Relaxed point defects in Na2PtH2F8 (C2/m)

Each is one defect in a periodic cell, named by the atoms that it adds and removes. Nearby atoms may have rearranged, and its site needn't be the most stable one. Unless it was free, the lattice is the bulk crystal's, which may come from another functional.

F in place of one Na atom (F49H12Na11Pt6, charge -2), loosely relaxed in r2SCAN:
78
Lattice="2.2219 -8.1113 -4.9743 0.7626 4.0557 -9.9354 9.5843 0 -5.0008" pbc="T T T"
F 10.477 -2.494 -17.984
Pt 11.389 -4.04 -17.219
F 8.478 -1.43 -16.295
F 12.199 -5.527 -16.249
H 8.371 -4.091 -16.228
F 7.413 -4.052 -16.108
F 11.119 0.158 -16.079
F 9.834 -4.159 -16.04
Na 6.557 -2.245 -15.015
Na 10.315 -1.717 -15.014
Na 10.24 2.102 -14.87
F 8.56 -2.572 -13.813
F 9.611 0.119 -13.755
F 5.81 -4.065 -13.736
F 8.442 -5.356 -13.64
F 10.803 -4.147 -13.614
F 4.992 -1.38 -13.635
F 7.174 0.103 -13.613
H 4.881 -3.982 -13.476
H 8.674 0.12 -13.52
F 3.385 -4.042 -13.372
F 8.424 2.706 -13.441
Pt 9.182 -3.929 -12.532
Pt 5.592 0.034 -12.459
F 2.955 2.475 -11.608
H 6.133 -3.888 -11.357
F 7.617 -3.719 -11.378
F 9.97 -2.539 -11.424
H 2.441 0.146 -11.402
F 9.776 -5.247 -11.267
F 4 -0.07 -11.326
H 9.816 0.084 -11.309
F 6.212 1.455 -11.254
F 6.292 -1.305 -11.228
F 8.856 0.045 -11.176
F 5.204 -3.94 -11.099
F 2.543 -2.718 -10.992
F 10.47 -7.504 -10.253
Na 4.496 -5.886 -9.991
Na 8.407 -6.385 -9.93
Na 4.465 -2.058 -9.895
Na 8.216 -1.775 -9.88
Na 4.438 2.145 -9.922
Na 8.089 1.824 -9.849
F 10.428 -1.399 -9.141
F 6.551 -5.348 -8.885
F 3.699 -4.043 -8.818
F 4.719 -0.038 -8.713
F 7.423 -0.001 -8.741
F 2.571 1.451 -8.666
F 8.659 -3.807 -8.581
F 6.33 -2.639 -8.631
F 2.482 -1.374 -8.596
H 2.775 -4.068 -8.546
H 10.205 -4.138 -8.51
H 6.951 -0.089 -7.827
Pt 7.045 -4.064 -7.507
Pt 3.227 0.043 -7.482
F 9.319 -0.915 -6.904
F 6.506 -0.152 -6.61
H 3.879 -4.426 -6.536
F 2.942 -4.331 -6.38
F 5.421 -4.303 -6.433
F 4.021 1.443 -6.366
F 3.887 -1.378 -6.302
F 3.976 -7.039 -6.246
F 1.714 0.174 -6.235
F 7.567 -2.794 -6.121
H 7.645 0.218 -5.944
Na 2.318 -2.638 -5.163
Na 5.848 -1.771 -5.092
F 5.225 -0.013 -3.852
F 4.139 -2.69 -3.784
F 1.559 -4.148 -3.681
H 4.276 0.143 -3.658
F 0.466 1.275 -3.714
F 2.929 0.494 -3.631
Pt 1.316 -0.177 -2.694

F in place of one Pt atom (F49H12Na12Pt5, charge -3), loosely relaxed in r2SCAN:
78
Lattice="2.2219 -8.1113 -4.9743 0.7626 4.0557 -9.9354 9.5843 0 -5.0008" pbc="T T T"
F 11.459 -4.057 -17.424
F 12.076 -5.247 -16.352
F 11.002 0.018 -16.366
F 7.332 -4.032 -16.328
F 8.292 -1.349 -16.138
H 8.574 -3.973 -15.961
F 9.538 -3.946 -15.654
Na 10.502 1.869 -15.05
Na 6.633 -2.301 -14.818
Na 10.194 -1.872 -14.821
F 3.797 -4.17 -14.193
H 4.762 -4.142 -13.889
F 8.528 1.93 -13.843
F 7.026 -0.312 -13.68
H 8.935 1.004 -13.671
F 8.589 -5.523 -13.516
F 6.003 -4.084 -13.524
F 10.918 -4.114 -13.495
F 4.773 -1.47 -13.472
F 9.698 -0.022 -13.507
F 8.565 -2.708 -13.445
Pt 5.558 -0.003 -12.437
Pt 9.312 -4.131 -12.339
H 5.591 -4.026 -12.158
H 9.245 -0.117 -12.208
F 6.341 1.466 -11.404
F 2.547 2.703 -11.429
F 5.108 -4.001 -11.293
F 8.784 -0.088 -11.318
F 9.999 -5.535 -11.161
F 7.757 -4.089 -11.205
F 10.016 -2.726 -11.18
F 6.192 -1.351 -11.18
H 2.18 -1.01 -11.2
F 4.089 0.305 -11.195
F 2.584 -1.936 -11.028
Na 8.162 1.998 -10.196
Na 4.422 -5.853 -10.127
Na 8.129 -1.909 -10.09
Na 4.477 2.297 -10.055
Na 4.465 -2.207 -9.949
Na 8.15 -6.318 -9.785
F 7.397 0.018 -8.887
F 3.722 -4.049 -8.765
F 6.365 -2.746 -8.808
F 9.919 -1.332 -8.758
F 2.82 1.345 -8.735
F 10.08 -6.923 -8.561
F 6.165 -5.531 -8.585
F 8.494 -4.322 -8.617
F 4.993 -0.247 -8.589
H 6.461 -0.035 -8.648
H 2.778 -4.081 -8.527
F 2.626 -1.439 -8.444
H 10.692 -3.944 -7.727
Pt 6.936 -4.083 -7.511
Pt 3.413 0.025 -7.426
F 7.725 -2.621 -6.492
F 3.982 -6.647 -6.395
H 7.572 0.025 -6.41
F 9.016 0.055 -6.443
F 4.184 1.474 -6.354
H 3.89 -4.019 -6.288
F 5.357 -3.81 -6.348
F 1.855 0.262 -6.32
F 6.628 -0.008 -6.172
F 3.985 -1.312 -6.128
F 2.954 -4.072 -6.049
Na 5.885 -1.85 -4.986
Na 2.222 -2.151 -4.844
Na 2.187 -6.054 -4.742
F 4.161 -2.71 -3.76
F 0.35 1.476 -3.776
F 2.594 0.032 -3.732
F 1.566 -3.973 -3.618
F 5.24 -0.056 -3.646
H 4.759 -0.033 -2.78
Pt 1.038 0.072 -2.599

F in place of one Pt atom (F49H12Na12Pt5, charge -4, atomic moments summing to 1 μB), loosely relaxed in r2SCAN:
78
Lattice="2.2219 -8.1113 -4.9743 0.7626 4.0557 -9.9354 9.5843 0 -5.0008" pbc="T T T"
F 11.457 -4.058 -17.437
F 7.274 -4.097 -16.342
F 10.989 0.16 -16.297
F 8.233 -1.305 -16.183
H 8.453 -4.246 -16.006
F 9.448 -4.35 -15.729
Na 10.158 -2.294 -15.68
Na 6.583 -2.277 -14.923
Na 10.535 2.305 -14.179
F 3.896 -3.757 -14.122
H 4.889 -3.87 -13.84
F 8.654 -2.779 -13.711
H 8.986 0.698 -13.708
F 8.452 1.705 -13.697
F 10.906 -4.211 -13.565
F 7.032 -0.476 -13.612
F 9.708 -0.176 -13.583
F 6.064 -4.03 -13.5
Na 2.6 -2.111 -13.498
F 4.702 -1.421 -13.47
F 8.496 -5.557 -13.423
Pt 9.306 -4.094 -12.417
Pt 5.557 -0.002 -12.439
H 9.289 -0.337 -12.255
H 5.668 -4.013 -12.081
F 8.821 -0.214 -11.384
F 6.411 1.416 -11.407
Na 8.513 2.11 -11.386
F 7.745 -3.922 -11.293
F 10.033 -2.63 -11.332
F 4.08 0.468 -11.266
F 5.176 -3.981 -11.233
F 2.665 -1.717 -11.181
H 2.132 -0.711 -11.172
F 2.454 2.774 -11.162
F 9.913 -5.392 -11.093
F 6.13 -1.328 -11.127
Na 4.457 -6.014 -10.103
Na 4.399 -2.254 -9.991
Na 8.14 -1.939 -10.019
Na 4.529 2.261 -9.946
Na 8.117 -6.156 -9.802
F 3.656 -4.16 -8.897
F 7.498 -0.122 -8.761
F 8.365 -3.971 -8.675
F 6.159 -2.658 -8.726
F 2.873 1.302 -8.69
F 6.18 -5.485 -8.648
H 2.722 -4.2 -8.595
F 9.895 -1.425 -8.603
F 5.071 -0.015 -8.65
H 6.554 -0.028 -8.608
F 2.85 -1.491 -8.509
F 9.38 -6.415 -8.014
H 10.643 -3.727 -7.685
Pt 6.826 -4.022 -7.51
Pt 3.523 -0.033 -7.427
F 0.973 2.357 -6.916
F 4.082 -6.612 -6.492
F 7.503 -2.563 -6.431
F 9.029 0.165 -6.37
H 3.796 -4.028 -6.328
F 5.279 -4.032 -6.288
F 1.984 -0.091 -6.262
H 7.629 0.146 -6.341
F 4.167 1.429 -6.286
F 2.851 -3.937 -6.174
F 4.193 -1.396 -6.211
F 6.695 0.104 -6.038
Na 2.207 -2.118 -4.918
Na 5.952 -1.804 -4.946
F 4.22 -2.731 -3.813
F 0.44 1.336 -3.842
F 5.174 -0.078 -3.7
F 1.527 -3.843 -3.558
F 2.605 -0.142 -3.643
H 4.684 -0.052 -2.851
Pt 1.044 0.036 -2.519

Na in place of one F atom (F47H12Na13Pt6, charge +2), loosely relaxed in r2SCAN:
78
Lattice="2.2219 -8.1113 -4.9743 0.7626 4.0557 -9.9354 9.5843 0 -5.0008" pbc="T T T"
Pt 11.49 -4.079 -17.342
F 9.814 -4.108 -16.376
H 8.262 -3.994 -16.362
F 8.629 -1.272 -16.378
F 12.123 -5.432 -16.091
F 7.35 -3.924 -16.055
F 11.195 -0.025 -16.144
Na 6.799 -1.679 -15.255
Na 10.39 1.758 -14.962
Na 10.357 -1.836 -14.893
Na 5.853 -4.045 -14.304
F 10.467 -4.058 -13.671
F 5.124 -1.67 -13.685
F 7.253 0.005 -13.699
F 9.689 -0.039 -13.696
F 8 -5.335 -13.628
F 8.09 -2.702 -13.618
F 8.714 2.656 -13.633
H 8.749 0.004 -13.481
F 3.743 -4.066 -13.158
Pt 8.95 -4.046 -12.475
Pt 5.688 -0.176 -12.539
H 4.491 -4.049 -12.209
H 2.478 -0.18 -11.515
H 6.35 -4.039 -11.357
F 4.095 -0.316 -11.403
H 9.847 0.114 -11.367
F 6.28 1.29 -11.395
F 9.754 -5.414 -11.348
F 5.153 -4.029 -11.339
F 9.799 -2.719 -11.334
F 6.416 -1.5 -11.309
F 7.421 -4.061 -11.171
F 2.506 -2.704 -11.098
F 8.911 0.062 -11.139
F 2.704 2.719 -11.037
Na 4.479 1.542 -10.162
Na 8.081 1.875 -9.965
Na 8.219 -1.709 -9.883
Na 8.178 -6.355 -9.844
Na 4.438 -6.039 -9.8
Na 4.42 -2.112 -9.827
F 6.368 -5.336 -8.753
F 3.576 -4.063 -8.814
F 8.673 -3.986 -8.769
F 6.369 -2.583 -8.779
F 10.156 -6.773 -8.682
F 7.395 0.121 -8.694
H 2.66 -4.064 -8.557
H 10.158 -4.042 -8.623
F 2.64 -1.291 -8.591
F 4.936 -0.052 -8.567
F 2.793 1.55 -8.6
F 10.071 -1.408 -8.541
H 6.482 0.029 -8.409
Pt 7.11 -3.94 -7.6
Pt 3.36 0.083 -7.402
H 3.908 -3.919 -6.508
F 5.509 -3.875 -6.458
F 7.818 -2.566 -6.413
H 7.655 -0.056 -6.299
F 2.991 -4.018 -6.247
F 3.971 -1.332 -6.221
F 1.784 0.169 -6.247
F 4.074 1.454 -6.209
F 4.11 -6.775 -6.108
F 6.713 -0.026 -6.119
F 9.231 -0.008 -6.135
Na 2.157 -5.83 -5.12
Na 2.221 -2.201 -4.977
Na 5.95 -1.879 -4.978
F 1.526 -4.075 -3.797
F 4.158 -2.897 -3.807
F 5.158 -0.085 -3.726
H 4.209 -0.081 -3.553
F 2.704 -0.018 -3.588
F 0.427 1.332 -3.535
Pt 1.174 -0.024 -2.362

Na in place of one F atom (F47H12Na13Pt6, charge +1, atomic moments summing to 1 μB), loosely relaxed in r2SCAN:
78
Lattice="2.2219 -8.1113 -4.9743 0.7626 4.0557 -9.9354 9.5843 0 -5.0008" pbc="T T T"
Pt 11.425 -4.077 -17.369
F 8.633 -1.264 -16.385
F 9.696 -4.098 -16.247
H 8.305 -4.01 -16.225
F 12.099 -5.438 -16.111
F 11.176 -0.026 -16.117
F 7.335 -3.942 -16.029
Na 6.822 -1.71 -15.252
Na 10.334 -1.953 -14.887
Na 10.384 1.767 -14.915
Na 5.891 -4.044 -14.258
F 8.063 -5.343 -13.65
F 10.656 -4.058 -13.711
F 5.114 -1.64 -13.7
F 9.69 -0.081 -13.709
F 7.243 0.004 -13.716
F 8.663 2.631 -13.664
F 8.171 -2.674 -13.649
H 8.751 -0.036 -13.495
F 3.841 -4.086 -13.224
Pt 9.01 -4.037 -12.485
Pt 5.677 -0.155 -12.546
H 4.463 -4.068 -12.247
H 2.466 -0.184 -11.467
F 4.096 -0.272 -11.397
H 9.826 0.134 -11.363
F 6.291 1.307 -11.41
F 9.785 -5.418 -11.316
F 5.099 -4.044 -11.312
H 6.337 -4.05 -11.272
F 9.844 -2.694 -11.309
F 6.402 -1.486 -11.325
F 7.363 -4.057 -11.093
F 2.491 -2.678 -11.14
F 8.895 0.082 -11.131
F 2.701 2.711 -11.033
Na 4.527 1.568 -10.141
Na 8.069 1.978 -9.951
Na 8.17 -6.299 -9.888
Na 4.395 -2.167 -9.881
Na 8.218 -1.75 -9.932
Na 4.404 -5.989 -9.847
F 3.564 -4.061 -8.79
F 6.355 -2.566 -8.759
F 10.104 -6.761 -8.731
F 6.357 -5.328 -8.743
F 8.675 -3.951 -8.749
F 7.407 0.122 -8.747
H 2.606 -4.062 -8.644
H 10.168 -4.044 -8.6
F 10.074 -1.406 -8.551
F 2.651 -1.304 -8.609
F 4.944 -0.067 -8.576
F 2.806 1.519 -8.615
H 6.502 0.028 -8.441
Pt 7.098 -3.933 -7.59
Pt 3.37 0.063 -7.41
H 3.887 -3.96 -6.518
F 5.505 -3.901 -6.449
F 7.814 -2.564 -6.402
H 7.651 -0.035 -6.308
F 1.787 0.151 -6.26
F 2.99 -4.052 -6.199
F 3.973 -1.353 -6.224
F 6.703 -0.017 -6.161
F 4.069 1.436 -6.214
F 4.105 -6.781 -6.104
F 9.224 -0.018 -6.147
Na 2.14 -5.864 -5.087
Na 2.195 -2.214 -5.01
Na 5.961 -1.85 -4.96
F 1.534 -4.073 -3.774
F 4.16 -2.863 -3.81
F 5.171 -0.041 -3.75
F 2.715 -0.012 -3.575
H 4.234 -0.039 -3.529
F 0.441 1.327 -3.54
Pt 1.179 -0.031 -2.361

Na in place of one F atom (F47H12Na13Pt6, charge -1, atomic moments summing to 1 μB), loosely relaxed in r2SCAN:
78
Lattice="2.2219 -8.1113 -4.9743 0.7626 4.0557 -9.9354 9.5843 0 -5.0008" pbc="T T T"
Pt 11.643 -4.092 -17.471
F 8.413 -1.382 -16.301
F 12.249 -5.5 -16.211
F 11.07 -0.213 -16.224
F 7.139 -4.095 -15.985
H 8.255 -4.111 -15.977
F 9.405 -4.127 -15.82
Na 10.287 -2.192 -15.126
Na 10.199 1.511 -15.095
Na 6.648 -2.174 -15.006
Na 3.997 -4.126 -14.425
F 9.579 -0.242 -13.83
F 7.09 -0.146 -13.662
F 8.783 2.588 -13.733
F 4.789 -1.486 -13.644
H 8.658 -0.234 -13.563
F 8.46 -5.467 -13.465
F 5.938 -4.101 -13.496
F 10.762 -4.068 -13.547
F 8.451 -2.645 -13.54
H 5.624 -4.106 -12.568
Pt 5.527 -0.076 -12.49
Pt 9.202 -4.02 -12.387
H 9.754 0.099 -11.46
H 2.429 -0.205 -11.413
F 9.938 -2.602 -11.268
F 6.188 -1.455 -11.271
F 3.956 -0.004 -11.318
F 8.814 0.075 -11.256
F 6.234 1.31 -11.335
F 9.898 -5.397 -11.203
F 5.368 -4.074 -11.173
F 2.664 -2.695 -11.192
F 7.701 -3.956 -11.095
F 2.382 2.638 -11.143
H 6.363 -4.052 -11.037
Na 8.113 2.066 -10.084
Na 8.143 -1.737 -9.965
Na 4.459 2.1 -10.015
Na 4.418 -6.086 -9.918
Na 4.398 -2.177 -9.931
Na 8.262 -6.373 -9.817
F 10.252 -6.689 -8.751
F 6.383 -5.386 -8.829
F 3.699 -4.081 -8.774
F 9.994 -1.337 -8.776
F 7.401 0.109 -8.818
F 6.299 -2.64 -8.725
F 2.64 -1.362 -8.704
F 4.886 0.09 -8.679
F 2.55 1.422 -8.729
F 8.606 -3.93 -8.597
H 2.77 -4.103 -8.54
H 10.149 -3.853 -8.532
H 6.519 0.132 -8.454
Pt 6.965 -4.047 -7.54
Pt 3.302 0.054 -7.532
H 3.876 -3.92 -6.46
F 5.353 -4.185 -6.437
F 4.056 -1.311 -6.364
F 1.713 -0.003 -6.39
F 3.987 1.462 -6.366
F 7.547 -2.695 -6.27
F 2.942 -3.852 -6.223
F 6.622 0.016 -6.207
H 7.637 0.001 -6.166
F 3.843 -6.731 -6.104
F 8.941 -0.031 -5.971
Na 2.134 -5.597 -5.046
Na 2.26 -1.942 -4.974
Na 5.992 -1.724 -4.84
F 2.827 0.039 -3.902
F 1.493 -3.845 -3.781
F 4.131 -2.755 -3.781
H 4.142 0.031 -3.69
F 5.153 0.015 -3.732
F 0.401 1.446 -3.692
Pt 1.043 0.021 -2.493

Na in place of one Pt atom (F48H12Na13Pt5, charge -3), loosely relaxed in r2SCAN:
78
Lattice="2.2219 -8.1113 -4.9743 0.7626 4.0557 -9.9354 9.5843 0 -5.0008" pbc="T T T"
Na 11.464 -4.057 -17.423
F 7.471 -4.041 -16.258
F 8.336 -1.346 -16.274
F 10.994 -0.248 -16.174
H 8.68 -4.031 -16.043
F 9.727 -4.031 -15.908
Na 10.493 1.717 -15.192
Na 6.672 -2.2 -14.852
Na 10.208 -1.723 -14.685
F 3.61 -4.085 -13.94
H 4.658 -4.085 -13.803
F 7.032 -0.111 -13.704
F 9.704 0.241 -13.706
F 8.625 2.252 -13.705
F 8.51 -5.454 -13.617
F 5.864 -4.074 -13.584
F 10.86 -4.063 -13.58
F 8.506 -2.665 -13.552
F 4.833 -1.433 -13.557
H 9.104 1.126 -13.59
Pt 9.25 -4.082 -12.428
Pt 5.556 -0.001 -12.435
H 5.509 -4.085 -12.187
F 9.97 -5.516 -11.333
F 5.009 -4.086 -11.334
F 7.696 -4.093 -11.296
F 9.957 -2.698 -11.259
F 6.269 -1.387 -11.257
H 2.011 -1.126 -11.288
H 9.439 1.021 -11.258
F 6.283 1.43 -11.32
F 2.608 2.664 -11.321
F 2.492 -2.26 -11.169
F 4.081 0.106 -11.171
F 9.895 2.207 -11.232
F 8.842 0.174 -11.053
Na 4.438 -6.024 -10.068
Na 4.402 -2.171 -10.093
Na 8.175 -1.775 -10.057
Na 4.443 2.194 -10.021
Na 8.056 2.002 -9.901
Na 8.134 -6.145 -9.841
F 3.701 -4.088 -8.885
F 10.04 -6.27 -8.708
F 6.202 -5.428 -8.687
H 10.496 -5.083 -8.682
F 8.413 -3.954 -8.694
F 6.191 -2.614 -8.702
F 9.977 -1.362 -8.677
F 7.413 0.01 -8.691
F 2.6 -6.654 -8.579
H 2.773 -4.075 -8.617
F 2.742 -1.445 -8.554
F 5.019 -0.001 -8.631
F 2.776 1.346 -8.598
H 6.454 -0.016 -8.529
Pt 6.882 -4.013 -7.53
Pt 3.463 -0.045 -7.405
H 3.894 -4.039 -6.408
F 7.61 -2.611 -6.383
F 9.075 0.003 -6.36
F 4.061 -6.715 -6.296
F 5.328 -4.053 -6.304
H 7.576 0.014 -6.319
F 2.935 -4.066 -6.246
F 4.157 -1.441 -6.233
F 1.934 -0.103 -6.24
F 4.146 1.372 -6.247
F 6.649 0.027 -6.051
Na 2.295 -6.062 -5.035
Na 2.173 -2.284 -4.882
Na 5.948 -1.889 -4.843
F 1.506 -4.235 -3.885
F 4.082 -2.674 -3.684
F 2.655 0.038 -3.641
F 5.344 0.028 -3.6
H 4.841 0.027 -2.748
Pt 1.101 0.023 -2.513

H in place of one Pt atom (F48H13Na12Pt5, charge -3), loosely relaxed in r2SCAN:
78
Lattice="2.2219 -8.1113 -4.9743 0.7626 4.0557 -9.9354 9.5843 0 -5.0008" pbc="T T T"
F 7.422 -4.079 -16.272
F 8.252 -1.32 -16.324
H 8.659 -4.225 -16.091
Na 10.255 -2.171 -16.13
F 11.158 -0.091 -16.1
F 9.696 -4.271 -16.017
Na 10.413 1.71 -14.976
Na 6.629 -2.297 -14.93
F 3.651 -4.383 -13.87
H 4.683 -4.3 -13.783
Na 2.985 -2.286 -13.825
F 9.717 -0.12 -13.762
F 10.838 -4.141 -13.654
F 8.552 -2.674 -13.736
F 8.514 -5.443 -13.618
F 5.909 -4.132 -13.583
F 4.986 -1.387 -13.552
H 8.786 -0.219 -13.562
F 7.24 -0.149 -13.637
F 8.681 2.492 -13.494
H 9.189 2.39 -12.616
Pt 9.252 -4.014 -12.491
Pt 5.696 0.046 -12.426
H 5.568 -4.104 -12.176
F 2.845 -1.96 -11.543
F 9.839 2.077 -11.503
F 9.951 -2.6 -11.352
H 9.399 0.795 -11.374
F 9.909 -5.386 -11.285
F 5.069 -4.085 -11.325
F 7.706 -3.927 -11.33
H 2.293 -0.814 -11.33
F 4.183 0.284 -11.256
F 6.415 1.471 -11.315
F 2.551 2.697 -11.264
F 6.308 -1.329 -11.181
F 8.801 0.03 -11.125
Na 4.382 -6.012 -10.094
Na 4.451 -2.218 -10.104
Na 8.208 -1.832 -10.009
Na 4.43 2.218 -9.98
Na 8.042 -5.958 -9.937
Na 8.102 1.964 -9.852
F 3.617 -4.097 -9.029
F 6.148 -5.22 -8.751
H 10.312 -4.803 -8.678
H 2.72 -4.052 -8.661
F 10.038 -1.302 -8.721
F 7.44 -0.003 -8.689
F 2.579 -6.65 -8.591
F 8.298 -3.641 -8.613
F 2.927 -1.468 -8.567
F 5.054 0.147 -8.632
F 2.719 1.297 -8.602
F 9.666 -5.892 -8.463
F 6.027 -2.447 -8.509
H 6.478 0.011 -8.533
H 6.971 -7.955 -7.731
Pt 6.775 -3.904 -7.456
Pt 3.511 -0.03 -7.409
H 3.821 -3.963 -6.433
F 2.867 -3.819 -6.401
F 5.242 -4.179 -6.254
F 9.02 -0.122 -6.329
H 7.612 0.157 -6.284
F 7.464 -2.608 -6.166
F 4.292 -1.353 -6.201
F 1.979 -0.163 -6.238
F 4.081 1.442 -6.244
F 3.894 -6.718 -6.148
F 6.68 0.206 -6.005
Na 2.197 -2.224 -4.943
Na 6.007 -1.575 -4.733
F 1.485 -4.119 -3.907
F 4.273 -2.646 -3.725
F 2.629 0.18 -3.552
F 5.24 0.242 -3.609
Pt 1.051 0.055 -2.451

Pt in place of one F atom (F47H12Na12Pt7, charge +1), loosely relaxed in r2SCAN:
78
Lattice="2.2219 -8.1113 -4.9743 0.7626 4.0557 -9.9354 9.5843 0 -5.0008" pbc="T T T"
Pt 11.639 -4.111 -17.417
H 8.513 -4 -16.311
F 12.264 -5.536 -16.231
F 10.121 -3.912 -16.156
F 7.576 -4.034 -16.105
F 8.414 -1.362 -16.125
Na 6.63 -2.219 -14.949
Na 10.275 -1.975 -14.845
Na 10.205 1.959 -14.846
F 3.484 -4.283 -13.757
F 5.881 -4.014 -13.801
F 4.79 -1.241 -13.791
F 9.598 -0.015 -13.824
H 4.918 -4.138 -13.706
F 8.445 -5.455 -13.589
F 8.488 -2.689 -13.644
F 8.391 2.581 -13.573
F 10.729 -4.147 -13.494
F 7.119 -0.282 -13.497
H 8.69 -0.012 -13.515
Pt 5.484 0.092 -12.531
Pt 9.117 -4.055 -12.407
F 3.811 0.568 -11.567
H 2.947 -0.264 -11.502
H 6.163 -3.987 -11.423
Pt 3.762 -2.609 -11.375
F 2.336 -1.149 -11.362
H 9.775 0.128 -11.396
F 5.143 -4.115 -11.272
F 7.473 -3.898 -11.296
F 6.211 1.4 -11.291
F 9.768 -5.41 -11.169
F 9.821 -2.652 -11.244
F 5.737 -1.346 -11.178
F 8.824 0.077 -11.248
F 2.404 2.726 -11.152
Na 8.09 -1.706 -10.056
Na 8.101 1.955 -10.052
Na 4.41 2.276 -9.992
Na 8.155 -6.341 -9.859
Na 4.453 -6.044 -9.888
F 7.277 0.096 -8.894
F 6.549 -2.743 -8.803
F 10.164 -6.771 -8.666
F 4.777 0.045 -8.674
F 2.545 1.471 -8.652
F 6.302 -5.472 -8.612
F 8.686 -4.38 -8.581
F 3.595 -4.313 -8.642
H 10.133 -4.08 -8.632
F 9.883 -1.403 -8.638
F 2.49 -1.321 -8.559
H 6.357 0.166 -8.635
H 2.655 -4.349 -8.427
Na 4.482 -2.33 -8.399
Pt 7.098 -4.085 -7.493
Pt 3.24 0.115 -7.456
F 5.462 -3.753 -6.45
H 7.527 0.083 -6.505
F 7.87 -2.674 -6.394
F 9.003 0.147 -6.366
F 3.971 -6.684 -6.333
H 3.902 -4.043 -6.266
F 3.989 -1.318 -6.338
F 6.578 0.029 -6.315
F 4.006 1.49 -6.307
F 1.715 0.083 -6.23
F 2.959 -3.98 -6.125
Na 2.151 -5.896 -5.058
Na 6.002 -1.76 -5.064
Na 2.162 -2.101 -4.957
F 4.305 -2.605 -3.897
F 1.489 -3.981 -3.826
F 5.108 -0.001 -3.805
F 0.358 1.336 -3.755
F 2.624 -0.111 -3.603
H 4.191 -0.043 -3.527
Pt 1.011 0.008 -2.488

Pt in place of one F atom (F47H12Na12Pt7, charge -1), loosely relaxed in r2SCAN:
78
Lattice="2.2219 -8.1113 -4.9743 0.7626 4.0557 -9.9354 9.5843 0 -5.0008" pbc="T T T"
Pt 11.461 -4.043 -17.489
H 8.347 -4.017 -16.359
F 12.175 -5.449 -16.331
F 9.857 -4.019 -16.348
F 7.384 -4.019 -16.25
F 8.619 -1.336 -16.231
F 11.138 0.09 -16.09
Na 6.695 -2.053 -15.044
Na 10.5 -1.859 -15.037
Na 10.392 1.952 -14.841
F 8.695 -5.442 -14.135
F 8.703 -2.622 -14.092
H 6.287 -4.03 -13.984
F 11.157 -4.023 -13.983
F 9.647 0.01 -13.731
F 8.514 2.658 -13.655
F 3.457 -4.069 -13.615
F 4.855 -1.463 -13.588
F 7.16 -0.142 -13.579
H 8.712 -0.072 -13.523
Pt 9.103 -4.053 -12.824
Pt 6.629 -4.045 -12.48
Pt 5.563 -0.037 -12.457
F 9.561 -5.453 -11.517
F 9.605 -2.701 -11.472
F 2.606 -2.609 -11.369
H 9.774 -0.093 -11.41
H 2.48 0.098 -11.356
F 6.289 1.391 -11.359
F 3.991 0.086 -11.285
F 8.842 -0.054 -11.169
F 2.585 2.659 -11.231
F 6.18 -1.355 -11.148
F 4.906 -4.048 -10.742
H 5.923 -4.051 -10.383
F 7.129 -4.05 -10.414
Na 8.236 1.855 -10.1
Na 8.086 -6.171 -9.961
Na 4.489 2.117 -10.027
Na 8.085 -1.953 -9.941
Na 4.416 -2.09 -9.809
Na 4.396 -5.976 -9.748
F 9.993 -6.721 -8.753
F 7.4 0.012 -8.792
H 2.623 -4.057 -8.671
F 10.016 -1.422 -8.699
F 2.658 -1.336 -8.66
F 4.894 0.075 -8.558
F 2.655 1.425 -8.6
H 10.141 -4.067 -8.507
F 8.694 -3.959 -8.519
H 6.483 0.049 -8.519
F 6.322 -5.456 -8.437
F 6.278 -2.546 -8.443
F 3.734 -4.097 -8.327
Pt 7.082 -3.988 -7.379
Pt 3.302 0.02 -7.413
H 3.346 -4.141 -6.993
H 7.557 -0.007 -6.411
F 4.009 -6.755 -6.287
F 3.954 -1.408 -6.255
F 1.705 -0.071 -6.283
F 9.108 -0.017 -6.327
F 2.816 -4.157 -6.15
F 5.549 -4.014 -6.2
F 7.806 -2.577 -6.243
F 6.62 -0.015 -6.198
F 3.915 1.357 -6.131
Na 2.136 -2.306 -5.078
Na 5.878 -1.906 -5.052
Na 2.256 -5.992 -4.943
F 5.154 -0.021 -3.878
F 1.497 -4.098 -3.755
F 4.138 -2.745 -3.77
F 2.671 -0.015 -3.657
F 0.382 1.338 -3.675
H 4.245 -0.023 -3.572
Pt 1.1 -0.035 -2.491
